Relaxed structures from a DFT study of Ni substituting for Al at the asymmetric 35.4° grain boundary (1 -4 1)/(-11 -4 5) (Σ27) in CsCl-type NiAl

They can include metastable forms and reference structures, such as a clean host or a free molecule. Learned potentials proposed many of the starting structures, and made any amorphous part.

A form of the boundary (Al135Ni143), relaxed in r2SCAN:
278
Lattice="9.498 0 0.0032 -4.3173 10.99 -0.0019 0.4079 4.7234 31.938" pbc="T T T"
Al 0.842 1.837 0.019
Ni 5.594 1.847 0.008
Ni -2.159 5.495 0
Al 2.59 5.495 0
Ni -2.983 8.11 0.645
Ni 3.029 0.822 0.69
Al 7.766 0.814 0.672
Al -0.022 4.478 0.697
Ni 4.745 4.49 0.677
Al 1.754 8.132 0.654
Al -0.842 7.096 1.343
Ni 3.909 7.1 1.314
Ni 2.134 3.485 1.362
Al 6.878 3.475 1.382
Ni -3.874 10.786 1.354
Al 0.869 10.784 1.355
Al 4.292 2.475 2.042
Ni 1.306 6.09 2.038
Al 6.055 6.087 2.031
Al -1.706 9.768 2.015
Ni 3.034 9.765 2.048
Ni -0.48 2.471 2.095
Al 5.234 8.723 2.633
Al 1.72 1.448 2.691
Ni 6.453 1.448 2.672
Al 3.453 5.083 2.717
Ni 0.484 8.714 2.67
Ni -1.311 5.046 2.751
Ni -2.093 7.68 3.349
Al 2.63 7.68 3.336
Al 0.847 4.095 3.396
Ni -0.412 11.436 3.395
Al 4.295 11.417 3.351
Ni 5.6 4.088 3.457
Ni 4.755 6.686 4.038
Ni -3.042 10.433 4.009
Ni 2.932 3.109 4.076
Al 0.003 6.662 4.077
Al 1.78 10.432 4.104
Al 7.728 2.973 4.236
Ni 3.985 9.26 4.581
Al -0.816 9.359 4.614
Ni 0.462 2.092 4.701
Al 5.102 2.109 4.716
Ni 2.163 5.661 4.826
Al 6.929 5.66 4.79
Ni 1.329 8.261 5.241
Al 6.097 8.292 5.277
Al 2.546 1.088 5.427
Ni -0.416 4.63 5.407
Al 4.308 4.695 5.482
Ni 0.349 11.142 6.003
Al 4.905 11.106 5.951
Ni -1.3 7.326 6.072
Ni 6.34 3.693 6.238
Al 3.488 7.389 6.166
Al 1.591 3.562 6.345
Ni -2.206 9.985 6.412
Ni 2.658 10.051 6.378
Al 6.844 1.399 6.63
Al 0.927 6.415 6.838
Ni 5.72 6.369 6.764
Al 0.115 9.045 7.139
Ni 9.006 2.42 7.243
Ni 4.998 9.046 7.202
Ni 2.99 5.186 7.373
Al 7.908 5.034 7.473
Al 4.313 2.198 7.589
Al -3.154 11.374 8.107
Ni 1.339 10.972 8.243
Al 2.802 8.967 8.391
Al 5.299 4.736 8.486
Ni 0.632 4.788 8.548
Ni -0.68 7.026 8.535
Ni -1.974 9.093 8.495
Ni 1.97 2.719 8.649
Ni 4.087 6.982 8.592
Ni 6.663 2.694 8.733
Al 3.703 11.534 8.926
Ni -1.016 11.552 9.19
Al 6.326 7.257 9.314
Ni 1.571 7.263 9.522
Ni 5.041 9.475 9.53
Al 0.171 9.382 9.621
Al 8.923 3.09 9.716
Al 2.776 5.15 9.734
Ni 7.529 5.16 9.827
Ni 4.109 3.083 9.912
Ni -3.659 12.046 10.304
Al 1.112 12.074 10.285
Ni 2.399 9.985 10.535
Al -2.359 9.985 10.61
Al 0.166 5.741 10.783
Ni 4.957 5.695 10.825
Ni -1.195 7.817 10.8
Al 3.657 7.822 10.751
Al 6.229 3.585 11.048
Ni 1.455 3.592 11.069
Ni 3.309 12.544 11.237
Al -1.518 12.55 11.324
Al 4.552 10.439 11.646
Ni -0.192 10.47 11.722
Al 1.08 8.274 11.837
Ni 5.822 8.28 11.822
Ni 2.33 6.152 11.989
Al 7.072 6.161 12.02
Ni 8.404 4.06 12.143
Al 3.645 4.081 12.188
Al 0.207 2.001 12.48
Ni 4.944 2.003 12.502
Al 1.983 10.922 12.74
Ni -2.785 10.933 12.796
Al -1.517 8.786 12.989
Ni 3.243 8.808 12.952
Ni -0.252 6.655 13.115
Al 4.504 6.651 13.132
Ni 5.786 4.532 13.316
Al 1.04 4.559 13.316
Ni 2.355 2.486 13.591
Al 7.125 2.464 13.554
Al -0.645 11.39 13.904
Ni 4.125 11.365 13.877
Ni 0.662 9.289 14.082
Al 5.402 9.253 14.087
Ni 6.659 7.134 14.27
Al 1.926 7.15 14.262
Ni 3.194 5.032 14.454
Al 7.956 5.028 14.451
Al 4.512 2.946 14.73
Ni 9.256 2.94 14.68
Al -3.239 11.849 15.011
Ni 1.532 11.853 14.964
Ni -1.942 9.75 15.216
Al 2.818 9.735 15.218
Al -0.66 7.625 15.396
Ni 4.094 7.613 15.403
Ni 0.615 5.514 15.567
Al 5.368 5.494 15.593
Al 1.916 3.411 15.836
Ni 6.687 3.394 15.809
Ni -1.088 12.318 16.129
Al 3.683 12.301 16.102
Al 0.232 10.218 16.345
Ni 4.984 10.198 16.371
Ni 1.505 8.099 16.535
Al 6.259 8.087 16.542
Al 2.781 5.978 16.72
Ni 7.542 5.962 16.722
Al 8.839 3.863 16.927
Ni 4.067 3.859 16.974
Al 1.087 12.766 17.208
Ni -3.657 12.772 17.258
Al -2.357 10.685 17.488
Ni 2.405 10.68 17.484
Ni -1.06 8.578 17.668
Al 3.673 8.562 17.676
Ni 4.937 6.423 17.856
Al 0.197 6.459 17.851
Al 6.244 4.322 18.034
Ni 1.474 4.347 18.061
Ni 3.244 13.226 18.347
Al -1.526 13.249 18.384
Ni -0.186 11.181 18.622
Al 4.559 11.153 18.622
Al 1.096 9.061 18.806
Ni 5.851 9.057 18.823
Al 7.116 6.927 18.949
Ni 2.356 6.904 18.986
Ni 8.385 4.779 19.142
Al 3.616 4.79 19.198
Ni 0.655 13.71 19.436
Al 5.392 13.711 19.458
Al 1.955 11.631 19.75
Ni -2.804 11.652 19.795
Al -1.473 9.551 19.918
Ni 3.269 9.56 19.949
Ni -0.222 7.432 20.116
Al 4.519 7.439 20.101
Ni 5.791 5.242 20.216
Al 1.047 5.274 20.292
Al 7.117 3.162 20.614
Ni 2.29 3.169 20.701
Al -0.63 12.127 20.89
Ni 4.144 12.12 20.869
Ni 6.794 7.895 21.138
Ni 0.642 10.017 21.113
Al 1.942 7.89 21.187
Al 5.433 9.971 21.156
Al 7.958 5.727 21.328
Ni 3.2 5.727 21.403
Ni 9.258 3.666 21.634
Al 4.488 3.638 21.654
Ni 1.491 12.63 22.026
Ni -1.93 10.552 22.111
Al 2.824 10.562 22.204
Al -3.323 12.622 22.222
Al 5.429 6.33 22.317
Ni 0.558 6.237 22.408
Ni 4.028 8.449 22.416
Al -0.727 8.455 22.624
Ni 6.616 4.16 22.748
Al 1.896 4.179 23.012
Ni -1.064 13.019 23.205
Ni 1.512 8.73 23.346
Ni 3.629 12.993 23.289
Ni 7.573 6.619 23.443
Ni 6.279 8.686 23.403
Ni 4.967 10.924 23.39
Al 2.797 6.745 23.547
Al 0.301 10.977 23.452
Ni 4.26 4.74 23.695
Al 8.753 4.338 23.831
Al 1.286 13.514 24.349
Al -2.308 10.678 24.465
Ni 2.609 10.526 24.565
Ni 0.601 6.666 24.736
Ni -3.407 13.292 24.695
Al 5.484 6.668 24.799
Al 4.672 9.297 25.1
Ni -0.12 9.344 25.174
Al -1.245 14.313 25.308
Ni 7.805 5.727 25.526
Ni 2.941 5.662 25.56
Al 4.009 12.151 25.593
Ni -0.74 12.019 25.7
Al 2.111 8.323 25.772
Ni 5.251 4.57 25.935
Ni 6.899 8.386 25.866
Al 0.694 4.606 25.987
Al 1.292 11.017 26.456
Ni 6.015 11.082 26.531
Al 3.053 14.624 26.511
Al -0.498 7.42 26.661
Ni 4.27 7.451 26.697
Al -1.33 10.052 27.148
Ni 3.436 10.051 27.112
Al 0.497 13.603 27.222
Ni 5.138 13.62 27.237
Al 6.415 6.353 27.324
Ni 1.615 6.452 27.357
Al -2.129 12.739 27.702
Al 3.819 5.28 27.834
Ni 8.641 5.279 27.929
Ni 0.845 9.026 27.9
Al 5.597 9.05 27.861
Ni 2.667 12.603 27.862
Ni 6.011 4.276 28.543
Ni -0.001 11.624 28.481
Al 4.752 11.617 28.542
Al 1.304 4.295 28.587
Al 2.969 8.032 28.602
Ni 7.692 8.032 28.59
Al 2.146 10.63 29.221
Ni 6.911 10.666 29.187
Al 3.879 14.264 29.247
Al 0.365 6.989 29.305
Ni 5.116 6.998 29.268
Ni -0.854 14.264 29.266
Ni 6.079 13.241 29.843
Ni 2.566 5.947 29.89
Al 7.305 5.944 29.923
Al -0.456 9.625 29.907
Ni 4.293 9.623 29.9
Al 1.307 13.238 29.896
Al 4.73 4.928 30.583
Ni 9.474 4.926 30.584
Ni 1.69 8.612 30.624
Al 6.441 8.617 30.595
Al -1.279 12.238 30.556
Ni 3.465 12.227 30.576
Al 5.621 11.234 31.241
Ni 2.571 14.89 31.248
Al 3.845 7.58 31.284
Ni 8.582 7.602 31.293
Ni 0.854 11.223 31.261
Al -2.167 14.898 31.266
Ni 0.006 13.865 31.93
Al 4.757 13.875 31.919

A form of the boundary (Al137Ni145), relaxed in r2SCAN:
282
Lattice="9.498 0 0.0086 -4.3173 10.99 -0.0033 -0.3854 3.8407 32.319" pbc="T T T"
Al 0.899 1.833 0
Ni 5.618 1.837 0.03
Ni -2.159 5.495 0
Al 2.59 5.495 0
Ni -3.013 8.136 0.647
Ni 3.061 0.8 0.666
Al 7.777 0.802 0.676
Al -0.004 4.483 0.674
Ni 4.75 4.482 0.683
Al 1.723 8.136 0.676
Ni 2.154 3.489 1.339
Ni 3.864 7.127 1.336
Ni -3.874 10.768 1.349
Al 0.885 10.751 1.345
Al 6.885 3.471 1.39
Al -0.863 7.132 1.352
Al 4.32 2.47 2.037
Al 6.023 6.108 2.041
Al -1.7 9.754 2.02
Ni -0.449 2.45 2.056
Ni 1.273 6.127 2.075
Ni 3.034 9.738 2.075
Al 1.807 1.405 2.601
Ni 6.468 1.407 2.655
Ni -1.333 5.115 2.657
Al 3.44 5.127 2.71
Ni 0.464 8.714 2.726
Al 5.204 8.708 2.677
Ni -0.285 11.355 3.346
Al 8.611 0.403 3.357
Al 0.799 4.11 3.372
Ni -2.151 7.718 3.393
Al 2.58 7.719 3.426
Ni 5.547 4.125 3.49
Ni 2.957 3.168 3.992
Ni -3.039 10.37 4.009
Al 7.767 3.061 4.107
Ni 4.736 6.682 4.107
Al -0.041 6.648 4.183
Al 1.838 10.366 4.179
Ni 0.599 1.932 4.496
Al 5.167 2.071 4.698
Ni 3.994 9.284 4.664
Al -0.834 9.355 4.68
Ni 2.158 5.713 4.784
Al 6.919 5.712 4.805
Al 2.708 1.04 5.2
Al 6.081 8.325 5.442
Ni 1.243 8.224 5.522
Al 4.184 4.678 5.738
Al 1.377 3.699 5.977
Ni 6.326 3.707 6.013
Ni 0.428 11.04 5.995
Al 4.897 11.132 6.022
Al 3.504 7.349 6.107
Ni -1.34 7.46 6.14
Ni -0.806 2.647 6.233
Ni -0.639 5.117 6.218
Ni -2.221 10.12 6.527
Ni 2.694 10.024 6.569
Al 6.714 1.38 6.883
Ni 5.909 6.302 7.027
Ni 1.477 1.575 7.051
Al 1.347 6.175 7.201
Ni 4.766 8.871 7.315
Al -0.172 9.09 7.374
Al 4.018 1.786 7.698
Ni 2.797 3.917 7.815
Al 7.613 3.896 7.901
Ni 8.853 1.718 8.304
Ni 3.616 6.423 8.448
Al -1.1 6.49 8.44
Ni -2.397 8.517 8.385
Al 2.38 8.574 8.414
Al -3.613 10.675 8.419
Ni 1.115 10.797 8.357
Al 5.051 4.366 8.519
Ni 0.313 4.379 8.682
Ni -1.379 11.097 9.144
Ni 6.296 2.238 9.17
Al 1.575 2.276 9.226
Al 3.281 11.029 9.292
Al 5.797 6.884 9.532
Ni 1.124 6.844 9.613
Ni -0.184 8.981 9.678
Ni 4.608 8.998 9.707
Al 2.411 4.831 9.963
Ni 7.112 4.804 10.011
Ni 3.813 2.745 10.079
Al 8.455 2.76 10.319
Al 0.651 11.569 10.487
Al -2.639 9.466 10.625
Ni -4.085 11.616 10.554
Ni 1.997 9.494 10.673
Ni -1.555 7.269 10.762
Al 3.251 7.346 10.819
Al -0.181 5.279 11.026
Ni 4.591 5.267 10.969
Ni 1.122 3.216 11.391
Al 5.863 3.188 11.361
Al -1.864 12.084 11.512
Ni 2.832 12.07 11.597
Al 4.123 9.956 11.821
Ni 5.427 7.839 11.932
Al 0.625 7.855 11.88
Ni -0.599 10.01 11.873
Ni 1.956 5.759 12.202
Al 6.705 5.761 12.213
Al 3.302 3.671 12.412
Ni 8.018 3.687 12.506
Ni 4.579 1.563 12.698
Al 9.32 1.576 12.732
Al 1.553 10.428 12.925
Ni -3.189 10.454 12.854
Al -1.916 8.316 13.073
Ni 2.799 8.295 13.086
Ni -0.617 6.241 13.314
Al 4.133 6.224 13.301
Ni 5.438 4.135 13.591
Al 0.69 4.152 13.603
Ni 2.01 2.045 13.786
Al 6.73 2.035 13.832
Al -1.045 10.915 14.035
Ni 3.699 10.916 14.036
Ni 0.236 8.78 14.221
Al 4.988 8.801 14.207
Ni 6.279 6.722 14.437
Al 1.539 6.699 14.464
Ni 2.868 4.613 14.696
Al 7.591 4.63 14.729
Al 4.147 2.507 14.93
Ni 8.885 2.52 14.95
Al -3.628 11.387 15.128
Ni 1.115 11.378 15.161
Ni -2.356 9.271 15.326
Al 2.399 9.267 15.364
Al -1.051 7.177 15.596
Ni 3.713 7.187 15.589
Al 5.015 5.097 15.834
Ni 0.257 5.084 15.857
Al 1.557 2.978 16.039
Ni 6.3 2.982 16.072
Ni -1.476 11.851 16.247
Al 3.268 11.855 16.28
Al -0.19 9.736 16.485
Ni 4.568 9.749 16.462
Ni 1.112 7.646 16.73
Al 5.876 7.656 16.723
Al 2.426 5.566 16.955
Ni 7.18 5.561 16.993
Al 8.453 3.445 17.191
Ni 3.709 3.455 17.158
Ni -4.06 12.313 17.369
Al 0.677 12.325 17.389
Al -2.767 10.203 17.59
Ni 1.956 10.22 17.624
Ni -1.454 8.111 17.882
Al 3.286 8.134 17.855
Al -0.163 6.031 18.112
Ni 4.588 6.052 18.098
Ni 1.125 3.916 18.283
Al 5.87 3.917 18.285
Al -1.906 12.798 18.488
Ni 2.815 12.788 18.533
Ni -0.614 10.698 18.728
Al 4.135 10.681 18.716
Al 0.692 8.609 19.018
Ni 5.442 8.592 19.005
Ni 2.026 6.538 19.233
Al 6.74 6.517 19.247
Al 3.271 4.405 19.394
Ni 8.013 4.379 19.465
Al -4.495 13.257 19.587
Ni 0.245 13.27 19.621
Ni -3.193 11.145 19.813
Al 1.523 11.162 19.907
Al -1.88 9.072 20.106
Ni 2.869 9.074 20.117
Ni 5.424 4.823 20.446
Ni -0.602 6.993 20.387
Al 4.199 6.978 20.439
Al 0.702 4.877 20.498
Ni 1.993 2.762 20.722
Al 6.689 2.749 20.807
Ni 3.703 11.617 20.928
Al -1.038 11.644 20.958
Al 5.006 9.553 21.293
Ni 0.234 9.565 21.35
Al 1.574 7.487 21.5
Ni 2.827 5.338 21.646
Ni 6.38 7.563 21.557
Al 7.464 5.367 21.694
Ni 8.909 3.217 21.765
Al 4.174 3.263 21.832
Al -3.63 12.073 22
Ni 1.012 12.087 22.24
Ni -2.287 10.028 22.308
Al 2.413 10.001 22.357
Ni 0.217 5.835 22.612
Ni 5.009 5.852 22.641
Ni 3.701 7.989 22.707
Al -0.972 7.949 22.787
Al 1.544 3.803 23.027
Ni -1.472 12.595 23.149
Al 3.25 12.557 23.093
Ni 6.204 3.736 23.175
Ni 4.512 10.453 23.637
Al -0.226 10.467 23.8
Al 8.437 4.158 23.9
Al 2.445 6.259 23.905
Ni 7.222 6.315 23.934
Al 5.925 8.342 23.879
Ni 1.209 8.409 23.871
Ni 3.71 4.036 23.963
Ni -4.029 13.114 24.015
Al -2.788 10.936 24.418
Ni 2.028 10.916 24.504
Al 0.807 13.047 24.621
Al 4.997 5.743 24.945
Ni 0.059 5.961 25.004
Al 3.477 8.657 25.118
Ni -1.085 8.531 25.292
Ni 3.347 13.258 25.268
Al -1.889 13.453 25.436
Ni 2.13 4.809 25.75
Ni 7.046 4.713 25.792
Ni 5.464 9.715 26.101
Ni -3.867 12.186 26.077
Ni 6.164 7.373 26.179
Al 1.321 7.484 26.212
Al -0.073 3.701 26.297
Ni 4.397 3.793 26.325
Ni -1.501 11.126 26.306
Al 3.447 11.133 26.342
Al 0.641 10.155 26.581
Ni 3.581 6.609 26.797
Al -1.256 6.508 26.877
Al 2.117 13.792 27.119
Al -2.094 9.12 27.514
Ni 2.667 9.12 27.535
Al 5.658 5.478 27.639
Al -0.343 12.762 27.621
Ni 0.83 5.548 27.655
Ni 4.226 12.9 27.823
Al 2.987 4.467 28.14
Al 4.866 8.184 28.136
Ni 0.089 8.151 28.212
Al -2.943 11.772 28.213
Ni 7.864 4.463 28.31
Ni 1.868 11.665 28.327
Ni -0.723 10.707 28.829
Al 2.244 7.113 28.893
Ni 6.976 7.114 28.926
Al 4.026 10.722 28.947
Ni 5.109 3.478 28.973
Al -3.786 14.43 28.962
Al -0.379 6.124 29.642
Ni 4.361 6.118 29.594
Al 1.384 9.705 29.609
Ni 6.157 9.718 29.662
Ni -1.644 13.426 29.665
Al 3.018 13.428 29.718
Ni 1.791 5.094 30.244
Ni 3.552 8.705 30.244
Al 6.524 5.079 30.299
Al -1.199 8.725 30.278
Al 0.505 12.363 30.282
Ni 5.274 12.383 30.263
Al -2.06 11.361 30.929
Al 3.939 4.081 30.974
Ni 8.699 4.065 30.97
Ni 0.961 7.706 30.983
Al 5.687 7.7 30.967
Ni 2.671 11.344 30.98
Al 3.102 6.696 31.643
Al 4.829 10.35 31.645
Ni 0.074 10.351 31.636
Al -2.952 14.031 31.643
Ni 7.838 6.696 31.672
Ni 1.763 14.032 31.653
Ni -0.793 12.996 32.289
Al 3.925 12.999 32.319

A form of the boundary (Al135Ni143), relaxed in r2SCAN:
278
Lattice="9.498 0 0.0056 -4.3173 10.99 -0.0049 0.3415 4.6919 31.9246" pbc="T T T"
Al 0.843 1.836 0.018
Ni 5.596 1.845 0.006
Ni -2.159 5.495 0
Al 2.59 5.495 0
Ni -0.396 9.138 -0.005
Ni -2.988 8.11 0.647
Ni 3.026 0.819 0.688
Al 7.768 0.816 0.671
Al -0.023 4.48 0.699
Ni 4.744 4.488 0.673
Al 1.752 8.135 0.657
Al -0.845 7.096 1.346
Ni 3.91 7.102 1.312
Ni 2.137 3.485 1.356
Al 6.879 3.473 1.381
Ni -3.873 10.786 1.354
Al 0.865 10.786 1.358
Al 4.296 2.469 2.038
Ni 1.308 6.095 2.034
Al 6.051 6.084 2.033
Al -1.708 9.768 2.019
Ni 3.033 9.771 2.044
Ni -0.475 2.47 2.094
Al 5.234 8.726 2.637
Al 1.725 1.447 2.686
Ni 6.453 1.443 2.668
Al 3.456 5.086 2.713
Ni 0.479 8.72 2.673
Ni -1.32 5.043 2.754
Ni -2.103 7.682 3.349
Al 2.63 7.69 3.331
Al 4.294 11.413 3.349
Al 0.851 4.102 3.388
Ni -0.421 11.437 3.409
Ni 5.589 4.075 3.462
Ni 4.751 6.691 4.047
Ni -3.033 10.442 4.02
Ni 2.951 3.101 4.057
Al -0.004 6.667 4.074
Al 1.777 10.43 4.105
Al 7.725 2.959 4.233
Ni 3.986 9.262 4.581
Al -0.822 9.354 4.624
Ni 0.464 2.083 4.674
Al 5.135 2.083 4.726
Ni 2.174 5.692 4.811
Al 6.909 5.662 4.789
Ni 1.328 8.265 5.242
Al 6.104 8.306 5.285
Ni -0.459 4.637 5.381
Al 2.537 1.114 5.469
Al 4.306 4.69 5.487
Al 4.909 11.116 5.944
Ni 0.336 11.129 6.005
Ni -1.305 7.316 6.079
Al 1.59 3.659 6.186
Ni 6.335 3.667 6.231
Al 3.471 7.404 6.182
Ni -2.196 10.005 6.433
Ni 2.655 10.06 6.373
Al 6.944 1.388 6.734
Al 0.915 6.393 6.841
Ni 5.709 6.38 6.766
Ni -0.411 2.52 7.202
Al 0.128 9.018 7.153
Ni 4.997 9.038 7.205
Ni 2.986 5.182 7.382
Al 4.453 2.193 7.536
Al 7.897 5 7.474
Ni 1.296 10.945 8.229
Al -3.398 11.077 8.212
Al 2.87 9.077 8.429
Al 5.278 4.745 8.482
Ni -0.7 6.984 8.537
Ni -1.971 9.035 8.495
Ni 0.621 4.725 8.559
Ni 4.069 7 8.595
Al 1.879 2.672 8.726
Ni 6.6 2.717 8.743
Ni 3.742 11.502 8.801
Ni -1.13 11.578 9.003
Al 6.318 7.215 9.329
Ni 1.547 7.309 9.475
Ni 5.039 9.331 9.59
Al 0.135 9.403 9.625
Al 8.801 2.994 9.704
Ni 7.51 5.131 9.83
Al 2.764 5.225 9.759
Ni 4.056 3.082 9.865
Al 1.06 12.057 10.235
Ni -3.671 12.019 10.321
Ni 2.349 9.995 10.545
Al -2.37 9.958 10.607
Al 0.153 5.735 10.763
Ni 4.94 5.677 10.836
Ni -1.2 7.802 10.8
Al 3.606 7.796 10.775
Ni 1.426 3.58 11.023
Al 6.197 3.558 11.048
Ni 3.255 12.477 11.205
Al -1.53 12.507 11.309
Al 4.512 10.413 11.617
Ni -0.216 10.453 11.739
Ni 5.8 8.248 11.842
Al 1.056 8.272 11.836
Ni 2.291 6.141 12.013
Al 7.056 6.137 12.016
Ni 8.382 4.034 12.124
Al 3.607 4.059 12.172
Al 0.171 1.982 12.463
Ni 4.911 1.975 12.482
Al 1.95 10.901 12.748
Ni -2.815 10.916 12.782
Al -1.536 8.772 12.992
Ni 3.215 8.79 12.967
Ni -0.271 6.639 13.106
Al 4.474 6.626 13.135
Al 1.007 4.535 13.308
Ni 5.751 4.502 13.302
Al 7.1 2.433 13.523
Ni 2.323 2.468 13.573
Ni 4.102 11.343 13.864
Al -0.678 11.372 13.912
Al 5.379 9.239 14.085
Ni 0.639 9.27 14.104
Al 1.895 7.132 14.266
Ni 6.635 7.118 14.254
Ni 3.16 5.003 14.449
Al 7.926 5.004 14.432
Al 4.478 2.92 14.715
Ni 9.224 2.917 14.669
Al -3.263 11.832 15.005
Ni 1.506 11.84 14.968
Ni -1.967 9.732 15.227
Al 2.795 9.721 15.22
Al -0.688 7.606 15.392
Ni 4.066 7.596 15.396
Ni 0.58 5.492 15.556
Al 5.338 5.472 15.576
Al 1.882 3.389 15.83
Ni 6.655 3.373 15.779
Ni -1.113 12.302 16.146
Al 3.659 12.286 16.095
Al 0.204 10.203 16.35
Ni 4.962 10.184 16.369
Ni 1.476 8.079 16.53
Al 6.229 8.069 16.533
Ni 7.509 5.943 16.699
Al 2.747 5.954 16.705
Al 8.804 3.843 16.921
Ni 4.035 3.836 16.958
Al 1.063 12.755 17.21
Ni -3.683 12.758 17.257
Al -2.385 10.671 17.494
Ni 2.381 10.672 17.476
Al 3.646 8.543 17.659
Ni -1.094 8.557 17.671
Al 0.162 6.436 17.841
Ni 4.902 6.405 17.822
Al 6.219 4.303 18.014
Ni 1.439 4.332 18.062
Al -1.558 13.242 18.403
Ni 3.219 13.207 18.352
Al 4.534 11.14 18.617
Ni -0.21 11.173 18.624
Al 1.067 9.049 18.79
Ni 5.813 9.036 18.82
Al 7.078 6.903 18.933
Ni 2.326 6.885 18.958
Ni 8.356 4.759 19.143
Al 3.591 4.774 19.177
Ni 0.631 13.7 19.443
Al 5.37 13.694 19.463
Ni -2.841 11.641 19.801
Al 1.934 11.616 19.754
Al -1.515 9.538 19.91
Ni 3.25 9.534 19.912
Ni -0.259 7.427 20.083
Al 4.485 7.403 20.089
Ni 5.757 5.222 20.187
Al 1.029 5.262 20.308
Al 7.072 3.168 20.616
Ni 2.286 3.199 20.721
Al -0.656 12.118 20.877
Ni 4.115 12.095 20.902
Ni 6.741 7.873 21.125
Ni 0.601 9.998 21.089
Al 1.935 7.879 21.15
Al 5.388 9.94 21.163
Al 7.911 5.717 21.318
Ni 3.192 5.68 21.38
Ni 9.213 3.656 21.605
Al 4.481 3.618 21.69
Ni -1.969 10.544 22.096
Ni 1.486 12.593 22.061
Al 2.778 10.45 22.166
Al -3.26 12.681 22.221
Ni 0.503 6.344 22.336
Al 5.406 6.272 22.3
Ni 3.995 8.366 22.451
Al -0.777 8.46 22.597
Ni 6.671 4.098 22.923
Ni 1.799 4.173 23.124
Ni -1.059 12.958 23.183
Al 3.662 13.003 23.2
Ni 1.473 8.675 23.33
Ni 7.512 6.64 23.43
Ni 6.241 8.691 23.389
Al 0.263 10.93 23.444
Ni 4.921 10.95 23.366
Al 2.671 6.598 23.497
Al 8.939 4.598 23.714
Ni 4.246 4.73 23.696
Al 1.088 13.482 24.39
Ni 2.555 10.493 24.544
Al -2.356 10.675 24.452
Ni 0.544 6.637 24.721
Ni 5.952 13.155 24.724
Al 5.413 6.657 24.773
Al 4.627 9.282 25.085
Ni -0.167 9.295 25.159
Al -1.403 14.287 25.191
Ni 7.737 5.67 25.492
Ni 2.886 5.615 25.552
Al 2.07 8.271 25.744
Ni -0.794 12.009 25.695
Al 3.951 12.016 25.739
Ni 6.846 8.359 25.846
Ni 5.206 4.547 25.92
Al 0.633 4.559 25.981
Al 1.235 10.985 26.439
Ni 6.001 11.039 26.544
Al 3.004 14.561 26.457
Al -0.563 7.369 26.641
Ni 4.214 7.41 26.683
Al -1.368 10.013 27.136
Ni 3.367 9.983 27.114
Al 0.406 13.592 27.199
Al 6.364 6.322 27.301
Ni 1.556 6.413 27.344
Ni 5.077 13.592 27.252
Al -2.184 12.716 27.692
Al 3.764 5.245 27.82
Ni 8.574 5.233 27.906
Ni 0.79 8.985 27.878
Al 5.545 9.008 27.851
Ni 2.59 12.574 27.869
Ni 5.962 4.238 28.516
Ni -0.048 11.6 28.463
Al 4.69 11.573 28.538
Al 1.247 4.262 28.576
Al 2.912 7.985 28.595
Ni 7.644 7.993 28.576
Al 2.086 10.589 29.212
Ni 6.861 10.632 29.171
Al 3.817 14.228 29.24
Al 0.308 6.949 29.289
Ni 5.062 6.955 29.252
Ni -0.912 14.232 29.258
Ni 6.016 13.205 29.832
Ni 2.508 5.904 29.882
Al 7.249 5.907 29.907
Al -0.509 9.591 29.892
Ni 4.233 9.58 29.891
Al 1.246 13.206 29.888
Al -1.337 12.202 30.544
Al 4.676 4.889 30.568
Ni 9.415 4.889 30.571
Ni 1.631 8.573 30.614
Al 6.386 8.579 30.579
Ni 3.404 12.19 30.57
Al 5.564 11.195 31.226
Ni 2.515 14.856 31.237
Al 3.79 7.54 31.269
Ni 8.529 7.565 31.279
Ni 0.797 11.187 31.252
Al -2.227 14.859 31.255
Al 4.699 13.839 31.907
